Relaxed structures from a DFT study of gaseous MnO(OH)2; name: dihydroxooxomanganese

They can include metastable forms and fragments. An ion may have rearranged or come apart. Learned potentials proposed many of the starting structures.

The neutral form of MnO(OH)2 (2 H, 1 Mn and 3 O atoms, quartet), relaxed in ωB97X-D3(BJ):
6
pbc="F F F"
Mn -0.214 -0.19 -0.018
O -0.376 -1.734 0.148
O -0.396 0.842 1.398
H -0.04 0.597 2.256
O 0.196 0.458 -1.603
H 0.831 0.027 -2.181

The cation of MnO(OH)2 (2 H, 1 Mn and 3 O atoms, charge +1, triplet), relaxed in ωB97X-D3(BJ):
6
pbc="F F F"
Mn -0.319 -0.197 -0.04
O -0.676 -1.663 0.078
O -0.19 0.808 1.3
H -0.044 0.589 2.236
O 0.367 0.45 -1.43
H 0.863 0.013 -2.145

The anion of MnO(OH)2 (2 H, 1 Mn and 3 O atoms, charge -1, quintet), relaxed in ωB97X-D3(BJ):
6
pbc="F F F"
Mn 0.347 0.423 0.326
O 0.372 1.311 1.747
O -1.169 -0.65 0.139
H -1.732 -0.527 0.906
O 1.314 0.042 -1.28
H 0.868 -0.598 -1.839
